Relaxed surfaces of LiV6O7 (R-3m)

Miller indices refer to the conventional cell with roughly a = 3.0 Å, c = 51.7 Å. A slab's termination, or an adsorbate's site, needn't be the most stable one. Unless it was free, the lattice is the bulk crystal's, which may come from another functional.

A (0 1 -1 14) slab (6 Li, 42 O and 36 V atoms, net moment 0.7 μB), relaxed in r2SCAN with the first 28 atoms held:
84
Lattice="3.015 0 0 0 20.9815 0 0 0 25.4374" pbc="T T F"
V 1.507 4.267 11.522
O 0 2.921 11.607
O 0 5.804 11.599
V 1.507 7.272 11.627
O 0 8.818 11.622
V 1.507 10.344 11.61
Li 1.507 1.346 11.658
O 0 11.836 11.658
V 1.507 13.329 11.707
O 0 14.855 11.695
V 1.507 16.401 11.689
O 0 17.869 11.718
O 0 20.752 11.709
V 1.507 19.405 11.794
V 0 2.922 13.643
O 1.507 1.575 13.728
O 1.507 4.458 13.72
V 0 5.926 13.748
O 1.507 7.473 13.743
V 0 8.998 13.731
Li 0 0 13.779
O 1.507 10.491 13.779
V 0 11.983 13.828
O 1.507 13.509 13.816
V 0 15.055 13.81
O 1.507 16.524 13.839
O 1.507 19.406 13.83
V 0 18.06 13.915
O 0 5.576 7.317
O 0 11.502 7.322
O 0 2.334 7.427
V 1.507 6.9 7.407
O 0 8.482 7.375
O 0 14.509 7.442
O 0 17.536 7.398
Li 1.507 3.937 7.493
V 1.507 9.899 7.457
V 1.507 12.974 7.465
V 1.507 15.962 7.53
V 1.507 19.04 7.542
O 0 20.538 7.52
V 1.507 1.098 7.622
V 0 5.619 9.385
V 0 11.745 9.431
O 1.507 4.255 9.476
O 1.507 7.199 9.47
V 0 8.672 9.499
O 1.507 10.234 9.498
O 1.507 13.227 9.546
V 0 17.775 9.516
O 1.507 1.116 9.598
Li 0 2.686 9.573
V 0 14.715 9.575
O 1.507 16.244 9.572
O 1.507 19.225 9.607
V 0 20.745 9.668
O 0 0.23 15.84
V 1.507 1.582 15.77
O 0 3.103 15.83
V 1.507 4.552 15.921
O 0 6.083 15.865
V 1.507 7.612 15.863
O 0 9.1 15.891
O 0 12.094 15.94
V 1.507 13.655 15.938
Li 1.507 19.641 15.865
V 1.507 10.582 16.006
O 0 15.128 15.968
O 0 18.072 15.961
V 1.507 16.708 16.053
V 0 0.248 17.816
O 1.507 1.79 17.917
V 0 3.287 17.896
V 0 6.365 17.908
Li 0 18.39 17.945
O 1.507 4.791 18.039
O 1.507 7.818 17.996
V 0 9.353 17.972
V 0 12.428 17.981
V 0 15.427 18.031
O 1.507 19.993 18.01
O 1.507 10.825 18.115
O 1.507 13.845 18.062
O 1.507 16.751 18.12

A (0001) slab (2 Li, 14 O and 12 V atoms, net moment 0.3 μB), relaxed in r2SCAN with the first 14 atoms held:
28
Lattice="3.015 0 0 0 5.0237 0 0 0 32.2766" pbc="T T F"
V 1.507 0.689 12.267
V 0 3.201 12.267
O 0 1.522 13.57
O 1.507 4.034 13.57
V 1.507 2.35 14.852
V 0 4.862 14.852
O 1.507 0.597 16.138
O 0 3.108 16.138
V 0 1.355 17.425
V 1.507 3.867 17.425
O 1.507 2.183 18.706
O 0 4.695 18.706
V 1.507 0.504 20.009
V 0 3.016 20.009
Li 0 0.025 7.677
O 1.507 0.83 8.546
O 0 3.45 8.623
V 0 1.713 9.637
V 1.507 4.169 9.705
O 1.507 2.431 11.007
O 0 4.955 11.015
O 0 1.274 21.27
O 1.507 3.773 21.262
V 1.507 1.992 22.64
V 0 4.56 22.571
O 1.507 0.255 23.653
O 0 2.875 23.73
Li 1.507 3.68 24.6

A (0001) slab (2 Li, 14 O and 12 V atoms), relaxed in r2SCAN with the first 12 atoms held:
28
Lattice="3.015 0 0 0 5.0237 0 0 0 30.974" pbc="T T F"
V 1.507 0.689 12.267
V 0 3.201 12.267
O 0 1.522 13.57
O 1.507 4.034 13.57
V 1.507 2.35 14.852
V 0 4.862 14.852
O 1.507 0.597 16.138
O 0 3.108 16.138
V 0 1.355 17.425
V 1.507 3.867 17.425
O 1.507 2.183 18.706
O 0 4.695 18.706
Li 0 0.036 7.593
Li 1.507 2.548 7.593
O 1.507 0.867 8.447
O 0 3.379 8.447
V 0 1.675 9.684
V 1.507 4.187 9.684
O 1.507 2.444 10.998
O 0 4.956 10.998
V 1.507 0.503 20.006
V 0 3.015 20.006
O 0 1.285 21.276
O 1.507 3.797 21.276
V 1.507 2.117 22.649
V 0 4.628 22.649
O 1.507 0.39 23.475
O 0 2.902 23.475

A (01-18) slab (6 Li, 42 O and 36 V atoms, net moment 1.5 μB), relaxed in r2SCAN with the first 44 atoms held:
84
Lattice="3.015 0 0 0 18.7756 0 0 0 30.3395" pbc="T T F"
Li 1.507 0.832 11.615
O 1.507 10.219 11.615
V 0 8.755 11.904
O 0 18.085 12.02
O 1.507 7.271 12.261
V 1.507 16.792 12.407
V 0 5.766 12.615
O 0 15.278 12.68
O 1.507 4.329 12.92
V 1.507 13.842 12.984
V 0 2.815 13.192
O 0 12.336 13.338
O 1.507 1.523 13.579
V 1.507 10.853 13.695
Li 0 0 13.985
O 0 9.388 13.985
V 1.507 7.923 14.275
O 1.507 17.253 14.39
O 0 6.439 14.631
V 0 15.96 14.778
V 1.507 4.934 14.985
O 1.507 14.446 15.05
O 0 3.498 15.29
V 0 13.01 15.354
V 1.507 1.984 15.562
O 1.507 11.504 15.708
O 0 0.691 15.949
V 0 10.021 16.065
O 1.507 8.556 16.355
Li 1.507 17.944 16.355
V 0 7.091 16.645
O 0 16.421 16.761
O 1.507 5.608 17.001
V 1.507 15.129 17.148
V 0 4.102 17.356
O 0 13.615 17.42
O 1.507 2.666 17.66
V 1.507 12.178 17.724
V 0 1.152 17.932
O 0 10.673 18.079
O 1.507 18.635 18.319
V 1.507 9.189 18.435
O 0 7.724 18.725
Li 0 17.112 18.725
O 0 0.599 7.365
V 1.507 18.356 7.765
O 0 16.793 8.014
V 1.507 15.354 8.375
O 0 13.876 8.579
V 1.507 12.395 9.058
O 0 10.977 9.287
Li 0 1.27 9.383
O 1.507 0.07 9.686
V 1.507 9.513 9.65
O 0 8.059 9.877
V 0 17.499 10.064
V 1.507 6.551 10.333
O 1.507 16.042 10.334
O 0 5.164 10.579
V 0 14.623 10.584
V 1.507 3.678 10.947
O 1.507 13.151 10.979
O 0 2.336 11.056
V 0 11.668 11.324
V 1.507 6.276 19.016
O 1.507 15.608 19.284
O 0 4.793 19.361
V 0 14.266 19.392
V 1.507 3.321 19.755
O 1.507 12.78 19.761
O 0 1.902 20.006
V 0 11.392 20.007
V 1.507 0.445 20.275
O 1.507 9.885 20.463
V 0 8.431 20.689
O 0 17.874 20.654
Li 1.507 16.674 20.957
O 1.507 6.967 21.052
V 0 5.549 21.281
O 1.507 4.068 21.761
V 0 2.59 21.964
O 1.507 1.151 22.326
V 0 18.364 22.575
O 1.507 17.345 22.975
